Relaxed point defects in NaO4Sr3Tl (R-3m)

Each is one defect in a periodic cell, named by the atoms that it adds and removes. Nearby atoms may have rearranged, and its site needn't be the most stable one. Unless it was free, the lattice is the bulk crystal's, which may come from another functional.

Sr in place of one O atom (Na16O63Sr49Tl16, charge -4, atomic moments summing to 0.9 μB), relaxed in r2SCAN+rVV10:
144
Lattice="7.3006 -6.3225 0 7.3006 6.3225 0 -1.8252 1.0538 27.1013" pbc="T T T"
Na 1.814 0.936 0.74
Na 5.466 0.935 0.742
Na 12.763 0.937 0.747
Na 3.643 -2.237 0.76
Na 7.292 -2.234 0.762
Na 10.947 -2.236 0.756
Na 9.11 0.923 0.762
Na 7.296 4.084 0.755
O 7.288 -4.346 1.568
O 1.818 -1.182 1.568
O 5.467 -1.18 1.572
O 9.119 -1.186 1.575
O 12.771 -1.181 1.567
O 3.641 1.976 1.561
O 7.29 1.974 1.573
O 10.938 1.975 1.573
Sr 5.454 -3.3 3.081
Sr 9.118 -3.302 3.062
Sr 3.64 -0.136 3.059
Sr 7.285 -0.14 3.079
Sr 10.941 -0.138 3.072
Sr 5.468 3.018 3.07
Sr 9.113 3.015 3.076
Sr 7.292 6.182 3.055
O 7.288 -2.259 4.448
O 10.948 -2.256 4.445
O 1.815 0.914 4.438
O 7.284 4.066 4.445
O 3.634 -2.249 4.451
O 5.462 0.909 4.463
O 9.11 0.908 4.459
O 12.767 0.901 4.455
Sr 7.279 -4.375 5.975
Sr 1.801 -1.215 5.977
Sr 5.455 -1.196 6.025
Sr 9.116 -1.22 5.999
Sr 10.912 1.932 6.039
Sr 3.649 1.963 5.994
Sr 5.468 5.11 6.007
Sr 7.286 1.94 6.063
O 9.118 -3.36 7.336
O 5.453 -3.331 7.316
O 7.305 -0.184 7.326
O 10.932 -0.195 7.342
O 3.596 -0.145 7.351
O 5.451 3.019 7.378
O 9.099 3.049 7.352
O 7.309 6.155 7.351
Sr 3.66 -2.309 8.926
Sr 7.252 -2.29 8.88
Sr 1.804 0.901 8.864
Sr 10.941 -2.235 8.969
Sr 12.779 0.89 8.962
Sr 7.243 4.018 8.958
Sr 9.078 0.777 9.065
Sr 5.362 0.942 9.07
O 5.459 -1.229 9.96
O 7.261 1.944 10.018
O 10.931 1.929 9.969
O 7.376 -4.415 10.159
O 5.492 5.11 10.166
O 9.062 -1.439 10.286
O 3.407 2.032 10.267
Sr 8.833 -3.421 11.727
Tl 1.834 -1.492 11.866
Tl 6.141 -1.235 12.132
Tl 6.464 6.564 12.065
Tl 7.746 1.937 12.245
Tl 11.368 2.441 12.167
Tl 5.022 3.721 12.194
Tl 9.979 -0.377 12.342
Tl 3.888 0.729 12.37
Tl 7.398 4.201 14.697
Tl 3.602 -2.136 15.043
Tl 1.807 0.941 15.22
Tl 5.617 0.987 15.222
Tl 3.733 4.099 15.224
Tl 7.323 -2.213 15.286
Tl 12.739 0.923 15.273
Tl 9.146 1.001 15.286
O 5.572 -1.142 16.84
O 1.883 -1.039 16.816
O 3.68 2.035 16.844
O 7.266 -4.282 16.864
O 9.111 -1.166 16.858
O 7.326 1.93 16.867
O 10.925 2.002 16.851
O 5.382 5.275 16.903
Sr 5.513 3.113 18.04
Sr 9.111 3.135 18.022
Sr 5.444 -3.243 18.095
Sr -0.007 -0.089 18.063
Sr 3.707 -0.073 18.073
Sr 1.837 3.052 18.106
Sr 7.323 -0.108 18.16
Sr 10.904 -0.077 18.151
O 3.645 -2.188 19.668
O 7.303 -2.215 19.71
O 1.83 0.964 19.679
O 5.481 0.97 19.693
O 9.118 0.976 19.717
O 12.77 0.973 19.699
O 3.641 4.118 19.695
O 7.306 4.134 19.654
Sr 1.826 -1.139 21.025
Sr 5.472 -1.148 21.046
Sr -0.006 2.004 21.043
Sr 3.657 2.014 21.035
Sr 7.296 2.028 21.037
Sr 10.943 2.028 21.041
Sr 5.473 5.178 21.029
Sr 9.121 -1.153 21.067
O 5.468 -3.253 22.589
O -0.005 -0.106 22.581
O 3.647 -0.102 22.582
O 7.292 -0.1 22.586
O 10.946 -0.099 22.584
O 1.821 3.061 22.591
O 5.472 3.07 22.584
O 9.12 3.069 22.584
Sr 3.64 -2.208 23.989
Sr 7.294 -2.21 23.99
Sr 1.821 0.949 23.98
Sr 5.473 0.954 23.985
Sr 9.117 0.952 23.987
Sr 12.769 0.952 23.981
Sr 3.646 4.114 23.987
Sr 7.296 4.113 23.985
O 1.822 -1.161 25.473
O 5.472 -1.16 25.473
O 9.123 -1.16 25.47
O -0.014 1.999 25.465
O 3.642 1.999 25.467
O 7.289 1.998 25.472
O 10.936 2.001 25.468
O 5.474 5.161 25.471
Na 5.456 -3.27 26.302
Na 0.002 -0.11 26.307
Na 3.65 -0.11 26.311
Na 7.301 -0.112 26.311
Na 10.954 -0.109 26.307
Na 1.81 3.05 26.294
Na 5.465 3.05 26.308
Na 9.105 3.052 26.309

Sr in place of one O atom (Na16O63Sr49Tl16, charge +3, atomic moments summing to 0.4 μB), relaxed in r2SCAN+rVV10:
144
Lattice="7.3006 -6.3225 0 7.3006 6.3225 0 -1.8252 1.0538 27.1013" pbc="T T T"
Na 3.646 -2.108 0.738
Na 7.297 -2.109 0.736
Na 10.947 -2.109 0.735
Na 1.833 1.054 0.733
Na 5.482 1.054 0.734
Na 9.133 1.055 0.734
Na 12.786 1.053 0.735
Na 7.296 4.215 0.737
O 7.304 -4.215 1.627
O 1.822 -1.053 1.629
O 5.472 -1.053 1.629
O 9.123 -1.054 1.627
O 12.774 -1.053 1.629
O 3.652 2.107 1.625
O 7.303 2.108 1.627
O 10.954 2.107 1.627
Sr 7.3 0 3.049
Sr 10.949 0 3.049
Sr 5.474 -3.163 3.053
Sr 9.125 -3.166 3.054
Sr 0.002 0.003 3.055
Sr 3.648 0.004 3.055
Sr 5.473 3.159 3.052
Sr 9.125 3.163 3.053
O 3.646 -2.101 4.584
O 7.298 -2.111 4.581
O 10.95 -2.11 4.582
O 1.822 1.06 4.599
O 5.471 1.057 4.595
O 9.122 1.051 4.584
O 12.775 1.056 4.594
O 7.299 4.219 4.584
Sr 7.292 -4.203 5.985
Sr 1.821 -1.051 6.002
Sr 5.484 -1.055 5.98
Sr 9.122 -1.063 5.993
Sr 3.651 2.119 5.985
Sr 7.307 2.108 5.969
Sr 10.939 2.109 5.966
Sr 5.463 5.268 5.98
O 5.461 -3.148 7.547
O 7.295 -0.01 7.52
O 10.948 -0.009 7.519
O 5.48 3.175 7.546
O 9.121 -3.16 7.57
O 0.019 -0.004 7.59
O 3.623 -0.004 7.588
O 9.122 3.195 7.584
Sr 3.725 -2.143 8.884
Sr 9.122 1.022 8.909
Sr 5.505 1.059 8.918
Sr 12.739 1.06 8.919
Sr 1.822 1.155 8.899
Sr 7.218 4.178 8.883
Sr 7.298 -2.089 8.973
Sr 10.947 -2.089 8.974
O 7.248 -4.247 10.391
O 5.463 -1.001 10.404
O 9.123 -1.048 10.435
O 3.697 2.075 10.391
O 7.361 2.111 10.398
O 10.883 2.113 10.398
O 5.483 5.321 10.406
Tl -0.208 0.143 11.767
Tl 3.853 0.143 11.762
Tl 9.125 2.953 11.757
Tl 9.127 -3.15 11.922
Tl 5.439 -3.131 11.913
Tl 7.336 -0.014 11.916
Tl 10.912 -0.016 11.919
Tl 5.511 3.188 11.915
Sr 1.824 -1.038 13.953
Tl 7.361 -1.98 15.173
Tl 5.345 0.941 15.175
Tl 12.908 0.939 15.178
Tl 9.128 1.083 15.16
Tl 3.596 4.342 15.173
Tl 4.107 -2.445 15.273
Tl 1.826 1.606 15.294
Tl 6.848 3.878 15.272
O 1.827 -1.089 16.332
O 9.128 -1.014 16.632
O 7.348 -4.143 16.699
O 5.517 -1.113 16.675
O 7.195 2.063 16.673
O 11.062 2.061 16.673
O 3.607 2.179 16.699
O 5.441 5.21 16.676
Sr 9.128 3.165 18.049
Sr 0.034 -0.026 18.066
Sr 3.622 -0.026 18.066
Sr 7.293 0.005 18.137
Sr 10.964 0.004 18.138
Sr 5.53 -3.187 18.204
Sr 5.426 3.135 18.204
Sr 1.828 3.211 18.218
O 3.629 -2.109 19.482
O 1.828 1.03 19.496
O 5.438 1.021 19.522
O 12.819 1.022 19.521
O 9.13 1.078 19.497
O 7.329 4.214 19.482
O 7.309 -2.091 19.577
O 3.649 4.232 19.577
Sr 7.308 -4.233 21.084
Sr 1.828 -1.065 21.051
Sr 5.468 -1.051 21.07
Sr 9.128 -1.041 21.093
Sr 3.646 2.09 21.085
Sr 7.311 2.11 21.056
Sr 10.947 2.11 21.057
Sr 5.488 5.273 21.07
O 5.474 -3.168 22.48
O 0.009 -0.005 22.494
O 3.648 -0.005 22.493
O 7.297 0.01 22.489
O 10.96 0.01 22.489
O 1.827 3.156 22.493
O 5.483 3.154 22.479
O 9.128 3.151 22.48
Sr 3.65 -2.109 23.995
Sr 7.301 -2.107 23.998
Sr 1.827 1.046 24.005
Sr 5.48 1.054 24.002
Sr 9.127 1.056 24.004
Sr 12.774 1.054 24.001
Sr 3.655 4.214 23.998
Sr 7.306 4.214 23.996
O 1.823 -1.056 25.448
O 5.473 -1.055 25.443
O 9.124 -1.054 25.441
O 0.004 2.108 25.443
O 3.657 2.108 25.444
O 7.307 2.108 25.446
O 10.956 2.108 25.446
O 5.474 5.268 25.443
Na 5.482 -3.16 26.311
Na -0.008 0 26.312
Na 3.645 -0.001 26.311
Na 7.294 -0.001 26.311
Na 10.944 -0.001 26.311
Na 1.832 3.162 26.308
Na 5.483 3.163 26.311
Na 9.133 3.162 26.314

Sr in place of one O atom (Na16O63Sr49Tl16, charge +1, atomic moments summing to 0.5 μB), relaxed in r2SCAN+rVV10:
144
Lattice="7.3006 -6.3225 0 7.3006 6.3225 0 -1.8252 1.0538 27.1013" pbc="T T T"
Na 3.644 -2.11 0.744
Na 7.296 -2.112 0.743
Na 10.944 -2.112 0.742
Na 1.833 1.052 0.741
Na 5.482 1.051 0.741
Na 9.134 1.051 0.741
Na 12.784 1.05 0.741
Na 7.295 4.213 0.744
O 7.303 -4.22 1.622
O 1.821 -1.056 1.624
O 5.472 -1.058 1.621
O 9.121 -1.058 1.623
O 12.771 -1.059 1.621
O 3.653 2.103 1.624
O 7.303 2.102 1.62
O 10.954 2.102 1.623
Sr 5.474 -3.164 3.063
Sr 9.122 -3.168 3.069
Sr -0.004 -0.006 3.065
Sr 3.653 -0.008 3.066
Sr 7.299 -0.005 3.062
Sr 10.95 -0.009 3.062
Sr 5.479 3.157 3.064
Sr 9.121 3.156 3.061
O 3.644 -2.117 4.566
O 7.294 -2.114 4.568
O 10.953 -2.119 4.565
O 1.824 1.048 4.571
O 9.125 1.045 4.563
O 5.47 1.05 4.57
O 12.775 1.052 4.567
O 7.302 4.212 4.569
Sr 7.292 -4.217 6.004
Sr 1.825 -1.058 6.019
Sr 5.476 -1.057 5.998
Sr 9.127 -1.072 6.013
Sr 3.655 2.105 6.008
Sr 7.304 2.092 5.994
Sr 10.945 2.09 6
Sr 5.465 5.268 5.997
O 5.464 -3.161 7.513
O 9.121 -3.183 7.53
O 0.022 -0.016 7.541
O 3.622 -0.016 7.543
O 7.297 -0.017 7.492
O 10.949 -0.017 7.497
O 5.485 3.162 7.512
O 9.122 3.175 7.528
Sr 3.714 -2.157 8.908
Sr 9.124 1.02 8.95
Sr 1.824 1.13 8.93
Sr 7.234 4.167 8.908
Sr 7.303 -2.099 8.998
Sr 10.946 -2.102 8.996
Sr 5.493 1.038 8.957
Sr 12.756 1.038 8.959
O 5.45 -1.054 10.34
O 5.498 5.266 10.34
O 7.269 -4.245 10.353
O 9.126 -1.065 10.382
O 3.681 2.078 10.353
O 7.332 2.106 10.354
O 10.916 2.109 10.355
Tl -0.171 0.092 11.824
Tl 3.823 0.095 11.824
Tl 9.127 3.054 11.766
Tl 5.473 -3.151 11.899
Tl 9.129 -3.142 11.882
Tl 5.486 3.17 11.899
Tl 7.337 0.067 11.964
Tl 10.919 0.068 11.965
Sr 1.821 -1.053 14.121
Tl 7.437 -1.858 15.113
Tl 9.125 1.217 15.106
Tl 1.822 1.847 15.104
Tl 3.509 4.463 15.112
Tl 4.226 -2.485 15.234
Tl 5.285 0.936 15.174
Tl 12.966 0.938 15.176
Tl 6.724 3.839 15.227
O 1.828 -1.141 16.448
O 7.307 -4.186 16.707
O 5.498 -1.078 16.726
O 9.124 -1.006 16.729
O 3.643 2.134 16.707
O 7.214 2.084 16.71
O 11.039 2.081 16.711
O 5.456 5.244 16.724
Sr 0.051 -0.03 18.027
Sr 3.602 -0.031 18.03
Sr 9.128 3.169 18.029
Sr 7.293 0.018 18.115
Sr 10.961 0.015 18.113
Sr 1.826 3.191 18.147
Sr 5.533 -3.186 18.179
Sr 5.42 3.138 18.179
O 3.636 -2.111 19.529
O 1.827 1.034 19.533
O 9.129 1.064 19.548
O 7.321 4.213 19.529
O 7.315 -2.101 19.592
O 5.451 1.039 19.564
O 12.804 1.037 19.565
O 3.639 4.221 19.592
Sr 1.83 -1.064 21.029
Sr 5.464 -1.048 21.043
Sr 7.315 2.11 21.04
Sr 10.94 2.113 21.04
Sr 5.487 5.272 21.044
Sr 7.312 -4.233 21.058
Sr 9.128 -1.049 21.067
Sr 3.643 2.089 21.058
O 5.472 -3.167 22.503
O 0.009 -0.008 22.512
O 3.647 -0.006 22.516
O 7.297 0.005 22.51
O 10.958 0.008 22.51
O 1.828 3.154 22.518
O 5.484 3.154 22.503
O 9.127 3.16 22.51
Sr 3.653 -2.108 23.99
Sr 7.299 -2.11 23.986
Sr 1.825 1.048 23.997
Sr 5.478 1.053 23.991
Sr 9.125 1.054 23.992
Sr 12.779 1.052 23.99
Sr 3.658 4.213 23.985
Sr 7.301 4.214 23.991
O 1.823 -1.056 25.458
O 5.474 -1.056 25.455
O 9.124 -1.055 25.452
O 0.004 2.107 25.456
O 3.656 2.107 25.455
O 7.307 2.106 25.456
O 10.956 2.105 25.455
O 5.473 5.268 25.456
Na 5.482 -3.162 26.309
Na -0.008 -0.001 26.311
Na 3.645 -0.002 26.309
Na 7.294 -0.002 26.309
Na 10.943 -0.003 26.309
Na 1.833 3.161 26.307
Na 5.483 3.161 26.308
Na 9.133 3.161 26.31

Sr in place of one Na atom (Na15O64Sr49Tl16, charge +1), loosely relaxed in r2SCAN+rVV10:
144
Lattice="7.3006 -6.3225 0 7.3006 6.3225 0 -1.8252 1.0538 27.1013" pbc="T T T"
Na 7.296 -2.1 0.82
Na 10.939 -2.1 0.819
Na 9.128 1.046 0.811
Na 5.479 1.053 0.825
Na 12.783 1.052 0.824
Na 3.768 -2.182 0.92
Na 1.831 1.197 0.935
Na 7.173 4.137 0.92
O 7.28 -4.2 1.683
O 1.821 -1.053 1.67
O 9.119 -1.057 1.672
O 5.485 -1.041 1.68
O 12.757 -1.044 1.68
O 3.675 2.124 1.683
O 7.305 2.083 1.679
O 10.948 2.083 1.675
Sr 5.493 -3.169 3.201
Sr 9.125 -3.128 3.202
Sr -0.015 0.004 3.194
Sr 3.662 0.007 3.195
Sr 7.301 0.001 3.168
Sr 10.947 0.001 3.167
Sr 9.125 3.143 3.188
Sr 5.452 3.155 3.203
O 3.649 -2.106 4.62
O 7.302 -2.108 4.639
O 10.946 -2.105 4.642
O 1.821 1.061 4.617
O 5.467 1.056 4.634
O 9.123 1.061 4.633
O 12.778 1.056 4.633
O 7.299 4.214 4.618
Sr 7.3 -4.214 6.147
Sr 1.822 -1.051 6.13
Sr 5.478 -1.048 6.138
Sr 9.123 -1.042 6.142
Sr 3.645 2.108 6.146
Sr 7.296 2.108 6.139
Sr 10.951 2.107 6.138
Sr 5.475 5.274 6.137
O 5.475 -3.156 7.593
O 9.125 -3.158 7.595
O 0.001 0.002 7.594
O 3.647 0 7.592
O 7.298 0.004 7.597
O 10.952 0.003 7.595
O 5.472 3.167 7.593
O 9.125 3.167 7.589
Sr 3.651 -2.104 9.089
Sr 7.302 -2.104 9.093
Sr 10.95 -2.103 9.093
Sr 1.826 1.057 9.092
Sr 5.475 1.059 9.09
Sr 9.127 1.06 9.089
Sr 12.776 1.059 9.09
Sr 7.301 4.219 9.088
O 7.302 -4.212 10.482
O 1.826 -1.052 10.481
O 5.477 -1.049 10.48
O 9.127 -1.047 10.482
O 3.652 2.11 10.482
O 7.302 2.111 10.48
O 10.952 2.111 10.481
O 5.478 5.273 10.48
Tl 5.478 -3.155 11.986
Tl 9.129 -3.155 11.986
Tl 0.004 0.004 11.987
Tl 3.654 0.004 11.987
Tl 7.305 0.006 11.987
Tl 10.955 0.006 11.986
Tl 5.479 3.167 11.986
Tl 9.129 3.167 11.986
Tl 3.649 -2.112 15.101
Tl 7.296 -2.116 15.1
Tl 1.824 1.049 15.101
Tl 5.471 1.046 15.102
Tl 9.122 1.046 15.103
Tl 12.77 1.049 15.1
Tl 3.645 4.21 15.1
Tl 7.297 4.21 15.098
O 7.299 -4.22 16.62
O 1.822 -1.055 16.616
O 5.474 -1.059 16.616
O 9.125 -1.059 16.616
O 3.649 2.105 16.619
O 7.299 2.102 16.614
O 10.951 2.105 16.619
O 5.475 5.268 16.616
Sr 5.476 -3.161 17.998
Sr 0 -0.007 18.003
Sr 3.652 -0.006 17.999
Sr 7.3 -0.008 17.995
Sr 10.949 -0.006 17.999
Sr 1.824 3.16 17.998
Sr 5.481 3.159 17.991
Sr 9.12 3.158 17.99
O 3.646 -2.113 19.507
O 7.303 -2.113 19.51
O 1.826 1.056 19.508
O 5.479 1.053 19.499
O 9.125 1.053 19.499
O 12.778 1.056 19.508
O 3.657 4.209 19.507
O 7.304 4.207 19.512
Sr 1.829 -1.05 20.947
Sr 3.666 2.104 20.944
Sr 7.301 2.084 20.945
Sr 10.938 2.104 20.944
Sr 5.478 5.272 20.945
Sr 7.301 -4.215 20.957
Sr 5.477 -1.052 20.956
Sr 9.129 -1.051 20.956
O 5.47 -3.159 22.465
O 0.002 -0.007 22.515
O 3.652 -0.004 22.47
O 7.304 -0.005 22.473
O 10.954 -0.005 22.47
O 1.834 3.164 22.464
O 5.478 3.162 22.464
O 9.126 3.161 22.464
Sr 3.66 -2.112 23.935
Sr 7.302 -2.097 23.938
Sr 5.479 1.048 23.934
Sr 9.124 1.046 23.937
Sr 1.877 1.087 23.852
Sr 12.726 1.086 23.852
Sr 7.303 4.148 23.856
Sr 3.643 4.21 23.934
O 5.478 -1.048 25.425
O 9.119 -1.05 25.427
O 3.633 2.099 25.423
O 7.302 2.119 25.427
O 10.974 2.095 25.427
O 1.861 -1.076 25.456
O 0.002 2.146 25.46
O 5.44 5.243 25.455
Na 5.457 -3.134 26.311
Na 3.677 0.012 26.305
Na 7.293 0.004 26.313
Na 10.919 0.002 26.309
Na 5.462 3.122 26.302
Na 9.143 3.124 26.301
Na 1.85 3.186 26.311
Sr -0.001 -0.003 26.367

Sr in place of one Tl atom (Na16O64Sr49Tl15, charge +1), relaxed in r2SCAN+rVV10:
144
Lattice="7.3006 -6.3225 0 7.3006 6.3225 0 -1.8252 1.0538 27.1013" pbc="T T T"
Na 3.643 -2.106 0.779
Na 7.293 -2.107 0.779
Na 10.943 -2.107 0.779
Na 1.833 1.056 0.779
Na 5.483 1.055 0.779
Na 9.132 1.055 0.779
Na 12.782 1.056 0.779
Na 7.293 4.216 0.778
O 7.303 -4.213 1.658
O 1.819 -1.051 1.659
O 5.47 -1.052 1.659
O 9.12 -1.052 1.659
O 12.77 -1.051 1.659
O 3.653 2.109 1.657
O 7.302 2.109 1.659
O 10.953 2.109 1.657
Sr 5.47 -3.158 3.121
Sr 9.125 -3.159 3.12
Sr -0.003 0.005 3.117
Sr 3.65 0.005 3.12
Sr 7.299 0.001 3.122
Sr 10.948 0.004 3.12
Sr 5.47 3.164 3.119
Sr 9.124 3.162 3.118
O 3.647 -2.103 4.624
O 7.298 -2.105 4.623
O 10.947 -2.102 4.626
O 1.822 1.06 4.626
O 5.473 1.057 4.629
O 9.123 1.056 4.628
O 12.772 1.061 4.627
O 7.299 4.216 4.618
Sr 7.298 -4.207 6.079
Sr 1.818 -1.05 6.077
Sr 5.476 -1.057 6.091
Sr 9.119 -1.055 6.093
Sr 3.652 2.115 6.08
Sr 7.299 2.108 6.076
Sr 10.943 2.118 6.081
Sr 5.479 5.272 6.076
O 5.47 -3.152 7.615
O 9.127 -3.152 7.614
O -0.003 0.013 7.59
O 3.641 0 7.597
O 7.297 -0.01 7.601
O 10.958 0 7.597
O 5.474 3.168 7.597
O 9.121 3.169 7.598
Sr 5.481 1.049 9.048
Sr 9.12 1.048 9.046
Sr 1.843 1.073 9.03
Sr 12.757 1.073 9.032
Sr 7.3 4.209 9.023
Sr 3.624 -2.091 9.064
Sr 7.301 -2.12 9.074
Sr 10.976 -2.091 9.065
O 5.461 -1.06 10.488
O 9.141 -1.06 10.488
O 3.674 2.122 10.475
O 7.301 2.104 10.468
O 10.926 2.124 10.475
O 7.301 -4.305 10.562
O 1.742 -0.995 10.557
O 5.561 5.328 10.559
Sr 0.002 0.006 11.947
Tl 5.441 -3.124 11.98
Tl 9.165 -3.124 11.98
Tl 3.691 0.018 11.972
Tl 7.304 0.006 11.981
Tl 10.914 0.019 11.972
Tl 5.477 3.122 11.968
Tl 9.127 3.123 11.968
Tl 3.66 -2.105 15.121
Tl 7.297 -2.107 15.13
Tl 5.461 1.047 15.11
Tl 9.133 1.047 15.111
Tl 3.633 4.218 15.121
Tl 1.805 1.042 15.162
Tl 12.789 1.041 15.161
Tl 7.297 4.22 15.156
O 7.299 -4.228 16.626
O 1.822 -1.057 16.621
O 5.476 -1.05 16.61
O 9.122 -1.05 16.61
O 3.6 2.08 16.576
O 11 2.08 16.577
O 7.299 2.156 16.574
O 5.476 5.264 16.622
Sr 5.484 -3.16 18.046
Sr 3.648 -0.008 18.045
Sr 7.301 0.009 18.029
Sr 10.951 -0.009 18.045
Sr 1.816 3.163 18.044
Sr 5.463 3.158 18.035
Sr 9.137 3.157 18.034
Sr 0 -0.008 18.062
O 3.651 -2.114 19.498
O 7.303 -2.099 19.499
O 1.826 1.055 19.508
O 5.476 1.057 19.489
O 9.128 1.059 19.492
O 12.777 1.053 19.506
O 3.651 4.208 19.499
O 7.302 4.2 19.496
Sr 7.299 -4.216 21.013
Sr 1.828 -1.055 21.01
Sr 5.478 -1.05 21.004
Sr 9.126 -1.05 21.006
Sr 3.653 2.104 21.009
Sr 7.3 2.105 21.005
Sr 10.956 2.104 21.009
Sr 5.475 5.267 21.009
O 5.477 -3.158 22.475
O 0.002 -0.003 22.475
O 3.653 -0.003 22.476
O 7.302 -0.003 22.474
O 10.953 -0.003 22.476
O 1.827 3.162 22.472
O 5.477 3.162 22.475
O 9.127 3.159 22.473
Sr 3.651 -2.109 23.972
Sr 7.304 -2.108 23.972
Sr 1.826 1.055 23.971
Sr 5.477 1.056 23.97
Sr 9.126 1.055 23.97
Sr 12.777 1.055 23.97
Sr 3.65 4.214 23.971
Sr 7.304 4.213 23.972
O 1.822 -1.052 25.443
O 5.472 -1.053 25.442
O 9.122 -1.052 25.444
O 0.005 2.108 25.443
O 3.655 2.108 25.443
O 7.306 2.108 25.444
O 10.956 2.108 25.443
O 5.472 5.27 25.443
Na 5.483 -3.16 26.311
Na -0.008 0.001 26.312
Na 3.643 0.001 26.311
Na 7.292 0.001 26.312
Na 10.943 0.001 26.311
Na 1.832 3.163 26.311
Na 5.482 3.163 26.311
Na 9.133 3.163 26.311

Tl in place of one O atom (Na16O63Sr48Tl17, charge +1, atomic moments summing to 1 μB), loosely relaxed in r2SCAN+rVV10:
144
Lattice="7.3006 -6.3225 0 7.3006 6.3225 0 -1.8252 1.0538 27.1013" pbc="T T T"
Na 3.647 -2.109 0.737
Na 7.297 -2.109 0.735
Na 10.948 -2.109 0.736
Na 1.832 1.056 0.734
Na 5.482 1.055 0.735
Na 9.132 1.056 0.736
Na 12.786 1.054 0.735
Na 7.297 4.214 0.736
O 7.304 -4.215 1.621
O 1.822 -1.051 1.617
O 5.473 -1.052 1.619
O 9.123 -1.053 1.62
O 12.774 -1.052 1.62
O 3.652 2.108 1.622
O 7.302 2.106 1.622
O 10.955 2.106 1.622
Sr 5.474 -3.157 3.061
Sr 9.125 -3.16 3.061
Sr 0.003 -0.001 3.064
Sr 3.646 -0.002 3.063
Sr 7.3 -0.003 3.062
Sr 10.95 -0.003 3.061
Sr 5.476 3.165 3.061
Sr 9.125 3.17 3.059
O 3.647 -2.106 4.571
O 7.296 -2.114 4.578
O 10.953 -2.114 4.576
O 1.822 1.066 4.573
O 5.469 1.06 4.573
O 9.123 1.061 4.561
O 12.776 1.06 4.573
O 7.301 4.216 4.571
Sr 7.296 -4.217 6.005
Sr 1.824 -1.042 6.018
Sr 5.472 -1.047 5.997
Sr 9.125 -1.045 5.999
Sr 3.649 2.106 6.005
Sr 7.306 2.103 5.997
Sr 10.94 2.103 5.998
Sr 5.475 5.275 5.997
O 9.122 -3.172 7.521
O 5.451 -3.141 7.506
O 7.303 -0.003 7.49
O 10.944 -0.003 7.491
O 5.494 3.181 7.505
O 9.123 3.186 7.547
O 0.037 -0.009 7.558
O 3.609 -0.009 7.56
Sr 3.702 -2.154 8.936
Sr 9.125 1.027 8.947
Sr 5.49 1.058 8.933
Sr 12.759 1.057 8.932
Sr 1.823 1.153 8.945
Sr 7.245 4.169 8.933
Sr 7.29 -2.091 8.969
Sr 10.958 -2.092 8.968
O 7.274 -4.167 10.344
O 5.44 -1.042 10.321
O 7.278 2.102 10.332
O 10.977 2.095 10.334
O 3.673 2.157 10.346
O 5.509 5.279 10.321
O 9.126 -1.106 10.398
Tl 9.124 -3.208 11.899
Tl 5.297 -3.019 11.898
Tl 5.662 3.303 11.897
Tl 7.345 -0.192 11.97
Tl 10.91 -0.193 11.97
Tl -0.515 0.452 11.958
Tl 4.162 0.45 11.957
Tl 9.129 2.374 11.981
Tl 1.824 -1.153 12.767
Tl 7.303 -2.126 15.172
Tl 9.121 1.034 15.22
Tl 1.823 1.124 15.228
Tl 5.483 1.058 15.207
Tl 12.758 1.057 15.208
Tl 3.638 4.198 15.171
Tl 3.685 -2.129 15.26
Tl 7.264 4.194 15.263
O 7.281 -4.214 16.689
O 1.826 -1.062 16.679
O 5.474 -1.056 16.672
O 9.125 -1.069 16.677
O 3.666 2.108 16.689
O 7.303 2.116 16.695
O 10.945 2.117 16.694
O 5.474 5.266 16.672
Sr 5.481 -3.165 18.111
Sr 0.001 0.002 18.095
Sr 3.649 0.003 18.096
Sr 7.298 -0.002 18.093
Sr 10.953 -0.002 18.093
Sr 1.825 3.162 18.098
Sr 5.468 3.158 18.11
Sr 9.126 3.163 18.11
O 7.303 -2.105 19.549
O 9.126 1.048 19.548
O 1.825 1.052 19.547
O 3.65 4.218 19.55
O 3.654 -2.103 19.552
O 5.476 1.051 19.55
O 12.778 1.051 19.55
O 7.3 4.22 19.552
Sr 7.302 -4.214 21.04
Sr 1.826 -1.054 21.044
Sr 5.477 -1.051 21.043
Sr 9.126 -1.055 21.043
Sr 3.649 2.108 21.039
Sr 7.3 2.107 21.039
Sr 10.951 2.108 21.038
Sr 5.476 5.271 21.043
O 5.476 -3.162 22.497
O 0.003 0.001 22.499
O 3.652 0.002 22.499
O 7.303 0.002 22.5
O 10.952 0.002 22.499
O 1.825 3.158 22.499
O 5.475 3.161 22.497
O 9.126 3.159 22.498
Sr 3.65 -2.108 23.979
Sr 7.303 -2.108 23.979
Sr 1.826 1.053 23.982
Sr 5.477 1.054 23.98
Sr 9.127 1.053 23.981
Sr 12.778 1.054 23.98
Sr 3.65 4.215 23.979
Sr 7.303 4.214 23.979
O 1.823 -1.056 25.446
O 5.473 -1.056 25.445
O 9.123 -1.056 25.446
O 0.006 2.107 25.445
O 3.656 2.107 25.445
O 7.307 2.107 25.446
O 10.957 2.107 25.445
O 5.473 5.266 25.445
Na 5.484 -3.164 26.298
Na -0.008 -0.002 26.295
Na 3.643 -0.001 26.295
Na 7.293 -0.002 26.296
Na 10.944 -0.002 26.295
Na 1.833 3.159 26.301
Na 5.484 3.158 26.3
Na 9.134 3.158 26.301
